Relaxed structures from a DFT study of interstitial Si at the 30° Shockley partial in Si (Fd-3m)

They can include metastable forms and reference structures, such as a clean host or a free molecule. Learned potentials proposed many of the starting structures, and made any amorphous part.

The defect in the dipole's cell (Si577), relaxed in r2SCAN:
577
Lattice="20.5541 -18.8822 0.9265 19.5229 18.8822 -0.7957 0 0 15.3992" pbc="T T T"
Si 11.993 9.022 -0.319
Si 27.569 9.823 -0.263
Si 16.502 5.885 -0.151
Si 25.385 6.674 -0.18
Si 25.362 9.023 -0.187
Si 14.234 9.801 -0.205
Si 14.258 12.166 -0.185
Si 16.553 3.53 -0.085
Si 23.233 3.532 -0.073
Si 23.176 5.884 -0.127
Si 18.727 6.667 -0.124
Si 18.708 9.023 -0.139
Si 20.931 9.807 -0.135
Si 20.937 12.164 -0.105
Si 23.157 12.95 -0.131
Si 16.497 12.951 -0.115
Si 23.19 15.306 -0.065
Si 21.024 2.742 -0.048
Si 16.552 15.312 -0.04
Si 18.794 16.107 -0.014
Si 12.378 -0.41 0.141
Si 18.914 -0.397 0.079
Si 14.551 0.389 0.068
Si 21.117 0.388 0.056
Si 25.754 -2.745 0.247
Si 12.421 -2.777 0.268
Si 28.087 -6.663 0.402
Si 10.286 -6.031 0.439
Si 10.281 -3.724 0.439
Si 30.324 -3.449 0.441
Si 30.322 -5.841 0.504
Si 8.047 -6.726 0.556
Si 5.874 -2.772 0.672
Si 32.595 -2.727 0.822
Si 5.947 -0.392 0.85
Si 3.783 0.41 0.943
Si 39.534 -0.406 1.079
Si 37.338 0.4 1.135
Si 4.064 2.764 1.164
Si 6.332 3.528 1.244
Si 32.845 -0.391 1.288
Si 6.376 5.892 1.32
Si 33.121 3.608 1.451
Si 33.137 5.949 1.489
Si 8.626 6.643 1.518
Si 30.9 2.913 1.635
Si 28.703 6.717 1.619
Si 28.689 9.056 1.637
Si 10.875 9.831 1.577
Si 9.183 -0.622 1.718
Si 10.95 2.693 1.681
Si 13.137 5.877 1.681
Si 26.506 5.903 1.734
Si 15.358 9.026 1.736
Si 24.254 9.801 1.749
Si 13.175 3.514 1.762
Si 26.558 3.552 1.788
Si 19.845 5.881 1.81
Si 15.369 6.664 1.758
Si 22.062 6.665 1.799
Si 22.038 9.018 1.787
Si 17.589 9.808 1.783
Si 24.252 12.15 1.775
Si 17.605 12.168 1.812
Si 19.834 12.953 1.829
Si 28.808 -0.381 1.92
Si 24.468 0.393 1.933
Si 17.683 2.743 1.862
Si 24.359 2.748 1.853
Si 19.9 3.527 1.867
Si 19.882 15.311 1.902
Si 22.108 16.107 1.884
Si 15.597 -0.399 2.042
Si 22.266 -0.399 1.973
Si 11.244 0.367 2.038
Si 17.803 0.391 2.003
Si 17.963 -16.113 2.102
Si 20.189 -15.318 2.083
Si 20.179 -3.533 2.112
Si 15.725 -2.752 2.129
Si 22.396 -2.751 2.116
Si 30.879 0.631 2.097
Si 20.238 -12.96 2.155
Si 15.823 -12.151 2.209
Si 22.469 -12.178 2.17
Si 15.822 -9.803 2.233
Si 22.486 -9.818 2.198
Si 18.038 -9.022 2.195
Si 24.718 -9.041 2.245
Si 18.016 -6.669 2.181
Si 24.707 -6.679 2.222
Si 13.57 -5.902 2.245
Si 20.234 -5.888 2.171
Si 13.526 -3.549 2.194
Si 26.896 -3.528 2.214
Si 26.938 -5.893 2.299
Si 9.167 -2.881 2.33
Si 29.119 -2.707 2.294
Si 29.199 -9.857 2.402
Si 11.387 -9.062 2.355
Si 11.374 -6.724 2.374
Si 31.446 -6.671 2.463
Si 6.941 -5.954 2.5
Si 6.958 -3.616 2.547
Si 33.698 -5.925 2.657
Si 33.738 -3.565 2.722
Si 7.252 0.365 2.699
Si 36 -2.775 2.819
Si 2.712 -0.406 2.861
Si 0.522 0.402 2.915
Si 36.25 -0.416 3.057
Si 34.077 0.387 3.201
Si 7.476 2.705 3.152
Si 34.195 2.768 3.341
Si 32.029 6.717 3.433
Si 9.747 3.431 3.538
Si 9.752 5.822 3.478
Si 11.992 9.025 3.533
Si 29.83 3.692 3.581
Si 29.796 6.007 3.551
Si 11.988 6.645 3.579
Si 14.231 9.807 3.65
Si 27.581 9.816 3.585
Si 14.319 2.735 3.729
Si 27.669 2.779 3.71
Si 16.496 5.882 3.7
Si 23.184 5.884 3.721
Si 18.722 6.665 3.727
Si 25.394 6.676 3.67
Si 18.706 9.023 3.71
Si 25.368 9.026 3.664
Si 20.93 9.808 3.715
Si 14.251 12.175 3.675
Si 20.943 12.165 3.743
Si 16.492 12.952 3.74
Si 23.165 12.952 3.716
Si 27.678 0.417 3.816
Si 21.03 2.743 3.8
Si 16.546 3.525 3.767
Si 23.239 3.53 3.774
Si 16.541 15.313 3.815
Si 23.211 15.31 3.78
Si 18.781 16.109 3.84
Si 18.957 -0.394 3.919
Si 25.515 -0.399 3.9
Si 14.439 0.386 3.949
Si 21.161 0.39 3.898
Si 21.279 -16.113 3.999
Si 16.882 -15.312 4.05
Si 23.52 -15.322 4.023
Si 19.058 -2.748 4.027
Si 12.225 -0.428 4.048
Si 16.914 -12.954 4.117
Si 23.575 -12.963 4.097
Si 19.136 -12.169 4.089
Si 19.145 -9.812 4.117
Si 21.37 -9.031 4.12
Si 21.351 -6.675 4.104
Si 16.903 -5.888 4.107
Si 23.577 -5.897 4.132
Si 16.849 -3.536 4.053
Si 23.525 -3.54 4.063
Si 12.414 -2.773 4.125
Si 25.745 -2.745 4.103
Si 25.817 -12.192 4.162
Si 12.51 -9.833 4.25
Si 25.839 -9.827 4.183
Si 14.713 -9.023 4.168
Si 14.693 -6.675 4.158
Si 28.078 -9.053 4.299
Si 28.08 -6.678 4.251
Si 10.243 -5.911 4.295
Si 10.223 -3.551 4.301
Si 30.307 -3.496 4.28
Si 8.044 -6.721 4.408
Si 30.315 -5.874 4.352
Si 5.914 -2.792 4.514
Si 30.845 0.544 4.496
Si 32.576 -2.813 4.629
Si 6.127 -0.43 4.638
Si 3.918 0.392 4.747
Si 39.487 -0.405 4.959
Si 37.296 0.411 5.019
Si 4.082 2.755 5.005
Si 32.858 -0.521 5.054
Si 6.346 3.518 5.078
Si 6.384 5.886 5.162
Si 33.15 3.597 5.301
Si 33.133 5.941 5.335
Si 30.975 2.749 5.425
Si 8.63 6.641 5.365
Si 10.873 9.832 5.432
Si 10.922 2.679 5.546
Si 13.127 5.866 5.534
Si 28.699 6.725 5.501
Si 28.688 9.061 5.503
Si 13.159 3.499 5.617
Si 26.55 3.548 5.634
Si 26.503 5.9 5.591
Si 15.362 6.657 5.609
Si 22.064 6.664 5.645
Si 15.356 9.02 5.585
Si 22.037 9.017 5.635
Si 17.588 9.804 5.632
Si 24.253 9.798 5.599
Si 24.248 12.147 5.63
Si 28.984 -0.379 5.652
Si 17.687 2.745 5.709
Si 24.352 2.747 5.707
Si 19.903 3.528 5.714
Si 19.847 5.882 5.657
Si 17.608 12.164 5.659
Si 19.837 12.953 5.675
Si 19.888 15.311 5.743
Si 22.117 16.108 5.724
Si 15.632 -0.4 5.847
Si 17.828 0.393 5.824
Si 24.448 0.393 5.828
Si 20.19 -15.311 5.937
Si 22.251 -0.4 5.853
Si 17.963 -16.1 5.96
Si 20.24 -12.952 6.007
Si 22.469 -12.169 6.022
Si 22.49 -9.809 6.049
Si 18.039 -9.021 6.047
Si 18.014 -6.669 6.035
Si 20.232 -5.888 6.023
Si 13.533 -3.553 6.043
Si 20.177 -3.534 5.965
Si 15.731 -2.753 5.971
Si 22.394 -2.752 5.97
Si 11.088 0.348 5.989
Si 15.822 -12.152 6.056
Si 15.821 -9.803 6.083
Si 24.723 -9.032 6.096
Si 24.717 -6.668 6.072
Si 13.575 -5.905 6.087
Si 26.951 -5.879 6.147
Si 26.921 -3.509 6.061
Si 29.162 -2.702 6.138
Si 11.388 -9.064 6.177
Si 11.378 -6.728 6.174
Si 29.199 -9.859 6.252
Si 31.44 -6.671 6.321
Si 9.141 -2.872 6.307
Si 6.934 -5.957 6.356
Si 6.94 -3.62 6.426
Si 33.687 -5.916 6.522
Si 33.711 -3.549 6.589
Si 35.969 -2.771 6.666
Si 2.77 -0.404 6.659
Si 0.577 0.402 6.724
Si 7.087 0.394 6.652
Si 36.127 -0.405 6.904
Si 31.622 0.434 6.943
Si 9.138 -0.62 6.963
Si 7.448 2.723 7.023
Si 33.99 0.607 7.138
Si 34.255 2.908 7.237
Si 9.746 5.827 7.333
Si 32.025 6.72 7.278
Si 9.732 3.439 7.394
Si 29.851 3.54 7.376
Si 29.827 5.904 7.38
Si 11.985 6.644 7.43
Si 11.993 9.023 7.383
Si 27.568 9.825 7.434
Si 16.501 5.886 7.549
Si 25.386 6.67 7.521
Si 25.363 9.02 7.514
Si 14.233 9.802 7.498
Si 14.257 12.168 7.522
Si 27.865 0.416 7.611
Si 14.332 2.735 7.575
Si 27.664 2.763 7.552
Si 16.553 3.531 7.614
Si 23.232 3.53 7.625
Si 23.176 5.883 7.573
Si 18.726 6.667 7.576
Si 18.707 9.024 7.561
Si 20.93 9.807 7.565
Si 20.937 12.164 7.594
Si 16.496 12.955 7.581
Si 23.156 12.95 7.568
Si 23.189 15.307 7.634
Si 25.647 -0.393 7.724
Si 21.023 2.741 7.651
Si 16.547 15.317 7.651
Si 18.791 16.11 7.68
Si 21.29 -16.112 7.843
Si 12.378 -0.411 7.841
Si 18.917 -0.397 7.78
Si 14.551 0.389 7.768
Si 21.122 0.388 7.758
Si 23.53 -15.322 7.864
Si 16.937 -15.238 7.913
Si 23.582 -12.962 7.941
Si 19.157 -12.137 7.941
Si 16.841 -3.535 7.905
Si 23.537 -3.529 7.912
Si 19.05 -2.749 7.879
Si 25.763 -2.743 7.949
Si 16.942 -12.9 7.969
Si 25.825 -12.193 8.007
Si 19.161 -9.789 7.968
Si 25.846 -9.824 8.031
Si 14.706 -9.029 8.018
Si 21.382 -9.015 7.971
Si 14.682 -6.679 8.011
Si 21.362 -6.662 7.954
Si 16.893 -5.888 7.959
Si 23.588 -5.886 7.981
Si 12.421 -2.777 7.967
Si 12.492 -9.816 8.098
Si 28.085 -9.042 8.149
Si 28.091 -6.661 8.103
Si 10.287 -6.033 8.137
Si 10.282 -3.724 8.137
Si 30.329 -3.453 8.143
Si 30.328 -5.843 8.21
Si 8.047 -6.726 8.255
Si 5.873 -2.772 8.371
Si 32.6 -2.74 8.528
Si 5.947 -0.391 8.549
Si 3.783 0.411 8.641
Si 39.527 -0.401 8.761
Si 37.331 0.412 8.806
Si 4.064 2.765 8.865
Si 6.332 3.529 8.944
Si 32.799 -0.427 9.04
Si 6.377 5.894 9.02
Si 33.119 3.641 9.167
Si 33.13 5.973 9.194
Si 8.627 6.646 9.219
Si 30.926 2.845 9.334
Si 28.703 6.716 9.306
Si 28.688 9.055 9.331
Si 10.878 9.834 9.281
Si 9.182 -0.623 9.419
Si 10.95 2.693 9.381
Si 13.137 5.876 9.381
Si 26.508 5.893 9.434
Si 15.358 9.025 9.437
Si 24.254 9.801 9.448
Si 13.175 3.514 9.462
Si 26.553 3.539 9.486
Si 19.844 5.881 9.509
Si 15.369 6.664 9.459
Si 22.061 6.665 9.498
Si 22.038 9.018 9.486
Si 17.589 9.81 9.482
Si 24.252 12.15 9.474
Si 17.604 12.171 9.51
Si 19.833 12.955 9.527
Si 28.847 -0.388 9.628
Si 24.484 0.391 9.632
Si 17.683 2.743 9.561
Si 24.354 2.745 9.551
Si 19.9 3.527 9.565
Si 19.879 15.313 9.598
Si 22.106 16.109 9.582
Si 15.597 -0.399 9.741
Si 22.278 -0.398 9.673
Si 11.244 0.367 9.738
Si 17.803 0.391 9.701
Si 17.979 -16.101 9.807
Si 20.202 -15.313 9.788
Si 20.18 -3.531 9.812
Si 15.725 -2.752 9.828
Si 22.398 -2.75 9.816
Si 20.245 -12.954 9.855
Si 22.474 -12.174 9.871
Si 15.825 -12.142 9.911
Si 15.824 -9.796 9.935
Si 22.49 -9.814 9.899
Si 18.041 -9.016 9.896
Si 24.722 -9.038 9.945
Si 18.017 -6.665 9.882
Si 24.711 -6.676 9.922
Si 13.569 -5.903 9.944
Si 20.236 -5.885 9.87
Si 13.526 -3.55 9.893
Si 26.905 -3.527 9.915
Si 26.943 -5.89 10
Si 9.166 -2.883 10.029
Si 29.131 -2.71 9.997
Si 30.895 0.597 10.043
Si 29.202 -9.854 10.103
Si 11.387 -9.062 10.052
Si 11.374 -6.724 10.073
Si 31.453 -6.667 10.167
Si 6.94 -5.954 10.199
Si 6.957 -3.616 10.246
Si 33.703 -5.919 10.368
Si 33.75 -3.556 10.436
Si 7.25 0.365 10.399
Si 36.01 -2.773 10.516
Si 2.706 -0.404 10.556
Si 0.514 0.404 10.607
Si 36.285 -0.415 10.736
Si 34.132 0.411 10.86
Si 7.476 2.705 10.852
Si 34.206 2.785 11.033
Si 32.026 6.731 11.138
Si 9.747 3.431 11.237
Si 29.806 3.705 11.231
Si 9.753 5.822 11.178
Si 29.792 6.018 11.239
Si 11.994 9.024 11.234
Si 11.989 6.644 11.279
Si 27.58 9.815 11.281
Si 14.32 2.735 11.428
Si 27.663 2.766 11.41
Si 16.497 5.88 11.399
Si 23.184 5.883 11.42
Si 18.722 6.666 11.426
Si 25.394 6.674 11.366
Si 18.706 9.024 11.409
Si 25.368 9.025 11.362
Si 14.233 9.805 11.352
Si 20.93 9.809 11.414
Si 14.254 12.173 11.378
Si 20.942 12.167 11.441
Si 16.494 12.953 11.44
Si 23.164 12.953 11.415
Si 27.705 0.397 11.526
Si 21.029 2.743 11.499
Si 16.547 3.524 11.466
Si 23.237 3.529 11.473
Si 16.547 15.314 11.516
Si 23.209 15.311 11.479
Si 18.785 16.108 11.54
Si 18.957 -0.394 11.617
Si 25.53 -0.398 11.605
Si 14.439 0.385 11.648
Si 21.161 0.39 11.593
Si 21.282 -16.112 11.703
Si 23.523 -15.32 11.726
Si 19.057 -2.747 11.726
Si 12.225 -0.428 11.747
Si 16.89 -15.3 11.752
Si 23.578 -12.96 11.798
Si 16.92 -12.945 11.817
Si 19.141 -12.164 11.789
Si 19.148 -9.808 11.817
Si 21.372 -9.029 11.82
Si 21.352 -6.673 11.804
Si 16.903 -5.887 11.807
Si 23.578 -5.896 11.831
Si 16.849 -3.535 11.753
Si 23.527 -3.54 11.764
Si 12.414 -2.773 11.824
Si 25.747 -2.746 11.801
Si 25.82 -12.187 11.863
Si 25.845 -9.819 11.884
Si 14.713 -9.02 11.869
Si 14.693 -6.673 11.859
Si 12.507 -9.822 11.952
Si 28.086 -9.041 12
Si 28.094 -6.661 11.951
Si 10.243 -5.912 11.994
Si 10.223 -3.552 12.001
Si 30.346 -3.454 11.985
Si 8.043 -6.722 12.106
Si 30.333 -5.843 12.051
Si 5.913 -2.792 12.213
Si 6.121 -0.429 12.337
Si 32.629 -2.732 12.35
Si 3.911 0.392 12.446
Si 30.93 0.621 12.479
Si 32.985 -0.402 12.747
Si 39.492 -0.406 12.656
Si 37.304 0.401 12.718
Si 4.084 2.755 12.706
Si 6.346 3.518 12.779
Si 6.385 5.887 12.862
Si 33.135 3.623 12.978
Si 33.141 5.96 13.036
Si 30.933 2.882 13.085
Si 8.631 6.644 13.064
Si 10.876 9.838 13.13
Si 10.923 2.679 13.245
Si 13.128 5.864 13.234
Si 28.695 6.729 13.197
Si 28.686 9.064 13.201
Si 13.16 3.498 13.316
Si 26.546 3.548 13.332
Si 26.501 5.901 13.29
Si 15.363 6.654 13.309
Si 22.064 6.665 13.344
Si 15.358 9.015 13.284
Si 22.038 9.018 13.334
Si 17.589 9.804 13.332
Si 24.253 9.799 13.297
Si 24.247 12.148 13.328
Si 28.973 -0.362 13.397
Si 17.688 2.745 13.408
Si 24.348 2.747 13.406
Si 19.903 3.528 13.414
Si 19.847 5.883 13.356
Si 17.609 12.164 13.359
Si 19.838 12.953 13.376
Si 19.89 15.311 13.445
Si 22.118 16.108 13.425
Si 15.632 -0.399 13.546
Si 22.245 -0.401 13.549
Si 17.828 0.393 13.522
Si 24.44 0.393 13.522
Si 20.185 -15.314 13.64
Si 17.957 -16.111 13.66
Si 20.237 -12.956 13.707
Si 22.467 -12.171 13.723
Si 22.488 -9.812 13.749
Si 18.04 -9.02 13.747
Si 18.014 -6.668 13.735
Si 20.231 -5.888 13.723
Si 13.533 -3.552 13.742
Si 20.176 -3.534 13.664
Si 15.731 -2.752 13.67
Si 22.391 -2.753 13.668
Si 11.088 0.348 13.688
Si 15.828 -12.146 13.756
Si 15.824 -9.799 13.784
Si 24.722 -9.033 13.796
Si 24.715 -6.67 13.771
Si 13.575 -5.904 13.788
Si 26.95 -5.88 13.846
Si 26.917 -3.512 13.761
Si 29.153 -2.693 13.832
Si 11.386 -9.061 13.88
Si 11.377 -6.725 13.876
Si 29.202 -9.855 13.951
Si 31.445 -6.661 14.018
Si 9.14 -2.872 14.007
Si 6.934 -5.958 14.055
Si 6.94 -3.621 14.125
Si 33.691 -5.902 14.219
Si 33.729 -3.532 14.295
Si 35.992 -2.767 14.375
Si 2.766 -0.404 14.361
Si 0.571 0.4 14.43
Si 7.085 0.394 14.351
Si 36.167 -0.403 14.63
Si 9.137 -0.62 14.661
Si 7.448 2.722 14.722
Si 33.97 0.417 14.754
Si 34.165 2.782 14.883
Si 9.746 5.826 15.031
Si 32.03 6.722 14.982
Si 9.733 3.439 15.093
Si 29.84 3.578 15.073
Si 29.823 5.93 15.083
Si 11.985 6.644 15.128
Si 27.824 0.421 15.319
Si 14.333 2.735 15.275
Si 27.66 2.771 15.254
Si 25.619 -0.395 15.424
Si 21.288 -16.114 15.544
Si 16.864 -15.313 15.605
Si 23.529 -15.323 15.564
Si 23.58 -12.964 15.641
Si 19.132 -12.17 15.64
Si 16.841 -3.534 15.605
Si 23.53 -3.535 15.61
Si 19.049 -2.749 15.578
Si 16.91 -12.955 15.668
Si 25.823 -12.195 15.706
Si 19.146 -9.813 15.667
Si 25.845 -9.825 15.731
Si 14.707 -9.027 15.719
Si 21.37 -9.03 15.67
Si 14.682 -6.678 15.711
Si 21.354 -6.673 15.653
Si 16.893 -5.888 15.659
Si 23.581 -5.893 15.679
Si 12.494 -9.814 15.801
Si 28.083 -9.044 15.848
